Relaxed point defects in Mo4S8Br4F2Hf3N6Zr3 (P3)

Each is one defect in a periodic cell, named by the atoms that it adds and removes. Nearby atoms may have rearranged, and its site needn't be the most stable one. Unless it was free, the lattice is the bulk crystal's, which may come from another functional.

P in place of one S atom (Br12F6Hf9Mo12N18PS23Zr9, atomic moments summing to 0.8 μB), loosely relaxed in r2SCAN+rVV10:
90
Lattice="9.4015 5.4279 0 0 10.8559 0 0 0 16.1296" pbc="T T T"
Mo 1.574 2.714 0.009
Mo 3.129 5.429 -0.001
Mo 6.254 5.42 0.008
Mo 1.571 8.139 0
Mo 7.823 8.147 0.004
Mo 0.003 10.844 0.009
Mo 3.141 10.85 0.004
Mo 9.4 10.868 0.005
Mo 4.701 13.562 0.001
Mo 7.831 13.57 -0.001
P 9.396 7.237 1.522
S 1.566 4.533 1.567
S 4.688 4.513 1.569
S 7.824 4.516 1.568
S 0.001 7.247 1.577
S 3.136 7.235 1.565
S 6.258 7.228 1.578
S 1.579 9.943 1.568
S 4.71 9.943 1.566
S 7.834 9.961 1.567
S 3.145 12.653 1.579
S 6.269 12.661 1.565
Br 6.263 3.62 4.783
Br 3.14 5.428 4.785
Br 3.13 9.048 4.784
Br 9.399 9.046 4.775
Br 0.007 10.858 4.778
Br 6.275 10.855 4.786
F 0.001 7.237 5.643
F 6.269 7.237 5.643
F 3.136 12.665 5.643
Hf 2.112 3.579 6.773
Hf 5.245 5.463 6.775
Hf 2.047 7.234 6.773
Hf 8.315 7.234 6.774
Hf 5.245 9.007 6.773
Hf 2.113 10.891 6.776
Hf 8.377 10.892 6.777
Hf 5.182 12.662 6.774
Hf 8.377 14.435 6.774
N 1.021 1.809 7.187
N 4.193 3.64 7.187
N 1.057 5.404 7.187
N 7.327 5.405 7.188
N 4.155 7.237 7.188
N 1.057 9.069 7.186
N 7.328 9.067 7.186
N 4.193 10.833 7.189
N 7.288 12.665 7.19
N 2.081 3.633 8.891
N 5.215 5.41 8.893
N 2.108 7.235 8.89
N 8.377 7.235 8.891
N 5.215 9.06 8.891
N 2.081 10.837 8.893
N 8.348 10.838 8.893
N 5.243 12.663 8.892
N 8.348 14.488 8.891
Zr 1.088 1.81 9.344
Zr 4.159 3.583 9.343
Zr 1.025 5.464 9.345
Zr 7.294 5.464 9.345
Zr 4.221 7.238 9.344
Zr 1.025 9.011 9.343
Zr 7.293 9.01 9.343
Zr 4.16 10.892 9.345
Zr 7.355 12.666 9.346
F 0.001 7.235 10.495
F 6.269 7.235 10.495
F 3.135 12.663 10.495
Br 6.263 3.619 11.34
Br 3.139 5.425 11.339
Br 3.131 9.045 11.339
Br 9.398 9.044 11.338
Br 0.005 10.855 11.338
Br 6.272 10.852 11.339
S -0.001 1.807 14.571
S 1.558 4.531 14.566
S 4.694 4.516 14.567
S 7.82 4.525 14.568
S 0.001 7.243 14.556
S 3.134 7.234 14.567
S 6.261 7.222 14.556
S 1.58 9.949 14.566
S 4.706 9.945 14.565
S 7.84 9.962 14.565
S 3.141 12.651 14.556
S 6.268 12.663 14.567
Mo 4.701 8.135 16.127
Mo 6.269 10.856 16.127

P in place of one S atom (Br12F6Hf9Mo12N18PS23Zr9, charge +1), loosely relaxed in r2SCAN+rVV10:
90
Lattice="9.4015 5.4279 0 0 10.8559 0 0 0 16.1296" pbc="T T T"
S 1.556 4.524 1.518
S 4.692 4.514 1.522
S 7.82 4.528 1.521
S 0.002 7.244 1.532
S 3.136 7.234 1.525
S 6.266 7.219 1.528
S 9.4 7.233 1.521
S 4.709 9.944 1.527
S 1.58 9.952 1.525
S 7.845 9.956 1.521
S 3.136 12.65 1.528
S 6.268 12.664 1.523
Br 6.264 3.622 4.781
Br 3.14 5.428 4.78
Br 3.129 9.051 4.78
Br 9.398 9.05 4.785
Br 0.006 10.856 4.785
Br 6.274 10.857 4.783
F 3.134 1.811 5.654
F 0.002 7.239 5.654
F 6.269 7.239 5.654
Hf 2.108 3.58 6.784
Hf 5.244 5.465 6.786
Hf 2.046 7.236 6.782
Hf 8.314 7.236 6.785
Hf 5.243 9.008 6.784
Hf 2.11 10.894 6.787
Hf 8.38 10.891 6.788
Hf 5.18 12.664 6.786
Hf 8.379 14.438 6.786
N 1.019 1.81 7.2
N 4.19 3.642 7.198
N 1.059 5.407 7.2
N 7.325 5.407 7.201
N 4.153 7.238 7.198
N 1.059 9.07 7.199
N 7.325 9.07 7.199
N 4.191 10.836 7.2
N 7.29 12.667 7.202
N 2.076 3.635 8.908
N 5.212 5.409 8.907
N 2.11 7.238 8.903
N 8.377 7.238 8.908
N 5.212 9.064 8.905
N 2.077 10.838 8.91
N 8.35 10.835 8.912
N 5.244 12.666 8.906
N 8.349 14.495 8.911
Zr 1.089 1.812 9.357
Zr 4.156 3.583 9.356
Zr 1.027 5.47 9.357
Zr 7.29 5.469 9.357
Zr 4.222 7.24 9.356
Zr 1.026 9.01 9.356
Zr 7.288 9.011 9.356
Zr 4.158 10.896 9.357
Zr 7.358 12.667 9.359
F 3.135 1.809 10.51
F 0.003 7.237 10.51
F 6.266 7.237 10.51
Br 0 0.01 11.377
Br -0.001 3.607 11.383
Br 6.264 3.617 11.364
Br 3.135 5.428 11.361
Br 3.132 9.045 11.361
Br 6.27 10.856 11.361
S 1.568 4.535 14.532
S 4.682 4.508 14.53
S 3.139 7.235 14.535
S 6.253 7.224 14.514
S 0.004 7.254 14.519
S 1.585 9.94 14.53
S 4.718 9.94 14.531
S 7.834 9.965 14.533
S 3.15 12.648 14.513
S 6.271 12.658 14.536
S 7.821 15.369 14.531
P 9.395 7.235 14.565
Mo 1.564 2.705 16.074
Mo 0.001 5.447 16.085
Mo 3.123 5.431 16.095
Mo 6.245 5.413 16.082
Mo 1.577 8.142 16.094
Mo 4.705 8.133 16.097
Mo 7.828 8.141 16.08
Mo 0.005 10.846 16.079
Mo 3.147 10.845 16.088
Mo 6.274 10.854 16.098
Mo 4.7 13.555 16.092
Mo 7.827 13.575 16.095

P in place of one S atom (Br28F14Hf21Mo28N42PS55Zr21, charge -1), relaxed in r2SCAN+rVV10:
210
Lattice="0 0 16.1296 15.6691 -5.4279 0 12.5353 10.8559 0" pbc="T T T"
Mo 7.835 -2.715 0.006
Mo 10.971 -2.717 0.007
Mo 14.101 -2.719 0.001
Mo 6.272 -0.004 0.003
Mo 9.404 -0.002 0.006
Mo 12.538 -0.002 0.005
Mo 15.671 0.003 0.001
Mo 18.799 0.008 0.003
Mo 21.929 0.001 0
Mo 7.832 2.709 0
Mo 10.965 2.711 0.007
Mo 14.102 2.715 0.007
Mo 17.232 2.719 0.006
Mo 20.366 2.717 0.006
Mo 23.495 2.711 0.006
Mo 9.394 5.425 0.005
Mo 12.53 5.43 0.007
Mo 15.665 5.433 0.005
Mo 18.801 5.434 0.007
Mo 21.934 5.428 0.007
Mo 25.066 5.426 0.006
Mo 28.195 5.424 0.003
Mo 10.962 8.139 0.006
Mo 14.095 8.145 0
Mo 17.237 8.146 0
S 12.539 -3.621 1.58
S 15.682 -3.62 1.567
S 4.692 -0.89 1.566
S 7.835 -0.904 1.571
S 10.972 -0.906 1.572
S 14.109 -0.909 1.566
S 17.242 -0.916 1.567
S 20.358 -0.916 1.566
P 3.131 1.81 1.637
S 6.251 1.809 1.566
S 9.395 1.808 1.58
S 12.535 1.808 1.572
S 15.67 1.808 1.58
S 18.799 1.813 1.571
S 21.928 1.805 1.58
S 7.824 4.518 1.566
S 10.962 4.523 1.571
S 14.1 4.527 1.572
S 17.232 4.53 1.572
S 20.366 4.527 1.572
S 23.499 4.521 1.572
S 26.633 4.521 1.571
S 9.394 7.234 1.572
S 12.532 7.242 1.58
S 15.666 7.248 1.566
S 18.799 7.245 1.58
S 21.937 7.238 1.572
S 14.105 9.965 1.566
Br 15.66 -5.423 4.804
Br 9.393 -1.804 4.799
Br 15.662 -1.803 4.802
Br 6.26 0.006 4.804
Br 12.526 0.006 4.8
Br 18.796 0.008 4.804
Br 6.26 3.626 4.802
Br 12.528 3.625 4.798
Br 18.796 3.626 4.799
Br 25.062 3.625 4.799
Br 9.394 5.435 4.8
Br 15.661 5.434 4.8
Br 21.928 5.434 4.801
Br 15.66 9.052 4.801
F 12.53 -3.615 5.65
F 3.129 1.814 5.662
F 9.397 1.813 5.65
F 15.665 1.812 5.65
F 21.933 1.814 5.65
F 12.531 7.241 5.65
F 18.799 7.24 5.65
Hf 14.577 -3.616 6.783
Hf 11.507 -1.843 6.783
Hf 17.776 -1.845 6.782
Hf 2.106 0.041 6.782
Hf 8.372 0.041 6.783
Hf 14.642 0.039 6.782
Hf 20.909 0.041 6.783
Hf 5.175 1.813 6.782
Hf 11.443 1.812 6.783
Hf 17.711 1.811 6.783
Hf 23.979 1.813 6.784
Hf 8.373 3.585 6.782
Hf 14.642 3.584 6.782
Hf 20.909 3.585 6.784
Hf 11.508 5.469 6.783
Hf 17.775 5.468 6.783
Hf 24.043 5.468 6.784
Hf 14.577 7.242 6.783
Hf 20.844 7.241 6.784
Hf 11.508 9.014 6.783
Hf 17.775 9.013 6.782
N 16.682 -3.615 7.198
N 7.32 -1.784 7.197
N 13.587 -1.784 7.197
N 19.857 -1.782 7.198
N 4.187 -0.019 7.198
N 10.454 -0.019 7.197
N 16.722 -0.019 7.198
N 7.282 1.813 7.197
N 13.55 1.812 7.196
N 19.818 1.814 7.197
N 10.454 3.644 7.196
N 16.722 3.644 7.196
N 22.989 3.644 7.197
N 7.321 5.41 7.197
N 13.589 5.409 7.196
N 19.856 5.409 7.198
N 26.122 5.409 7.198
N 10.417 7.241 7.196
N 16.684 7.24 7.197
N 22.951 7.241 7.197
N 13.588 9.072 7.198
N 14.637 -3.615 8.9
N 5.209 -1.791 8.899
N 11.476 -1.791 8.9
N 17.744 -1.791 8.899
N 2.076 -0.013 8.9
N 8.343 -0.013 8.9
N 14.61 -0.013 8.899
N 20.879 -0.012 8.9
N 5.237 1.813 8.9
N 11.504 1.812 8.899
N 17.772 1.812 8.9
N 8.344 3.638 8.899
N 14.611 3.637 8.899
N 20.879 3.638 8.901
N 11.477 5.415 8.899
N 17.745 5.415 8.9
N 24.012 5.415 8.901
N 8.371 7.241 8.9
N 14.638 7.24 8.9
N 20.906 7.24 8.901
N 11.477 9.065 8.9
Zr 10.482 -3.615 9.352
Zr 16.75 -3.616 9.352
Zr 7.286 -1.841 9.352
Zr 13.555 -1.842 9.352
Zr 4.154 0.039 9.352
Zr 10.42 0.039 9.351
Zr 16.689 0.038 9.352
Zr 7.348 1.813 9.352
Zr 13.617 1.812 9.351
Zr 19.884 1.812 9.352
Zr 4.153 3.587 9.352
Zr 10.421 3.587 9.351
Zr 16.689 3.586 9.351
Zr 22.956 3.587 9.352
Zr 7.287 5.467 9.352
Zr 13.556 5.467 9.351
Zr 19.822 5.467 9.352
Zr 26.09 5.467 9.352
Zr 10.483 7.241 9.351
Zr 16.75 7.241 9.352
Zr 13.555 9.015 9.352
F 12.529 -3.616 10.505
F 3.129 1.812 10.501
F 9.397 1.812 10.504
F 15.664 1.812 10.504
F 21.933 1.813 10.505
F 12.531 7.239 10.504
F 18.798 7.24 10.505
Br 15.661 -5.426 11.345
Br 9.397 -1.808 11.349
Br 15.663 -1.807 11.346
Br 6.263 0.002 11.345
Br 12.528 0.003 11.347
Br 18.796 0.005 11.345
Br 6.264 3.623 11.347
Br 12.531 3.621 11.348
Br 18.799 3.622 11.348
Br 25.065 3.621 11.348
Br 9.399 5.432 11.347
Br 15.663 5.428 11.347
Br 21.93 5.43 11.348
Br 15.665 9.048 11.347
S 3.131 1.81 14.546
S 12.533 -3.622 14.56
S 15.661 -3.63 14.562
S 4.711 -0.903 14.562
S 7.839 -0.906 14.568
S 10.972 -0.907 14.57
S 14.104 -0.906 14.568
S 17.24 -0.892 14.562
S 20.359 -0.893 14.562
S 6.272 1.798 14.561
S 9.402 1.806 14.56
S 12.535 1.809 14.571
S 15.668 1.814 14.56
S 18.799 1.817 14.568
S 21.93 1.812 14.559
S 7.828 4.521 14.568
S 10.964 4.522 14.571
S 14.099 4.526 14.571
S 17.233 4.53 14.57
S 20.366 4.527 14.57
S 23.498 4.521 14.571
S 26.629 4.519 14.568
S 9.394 7.234 14.57
S 12.528 7.237 14.56
S 15.666 7.242 14.568
S 18.804 7.24 14.559
S 21.938 7.237 14.57
S 14.086 9.952 14.562
Mo 17.242 -2.719 16.121
Mo 3.131 0.01 16.122
Mo 4.69 2.709 16.122
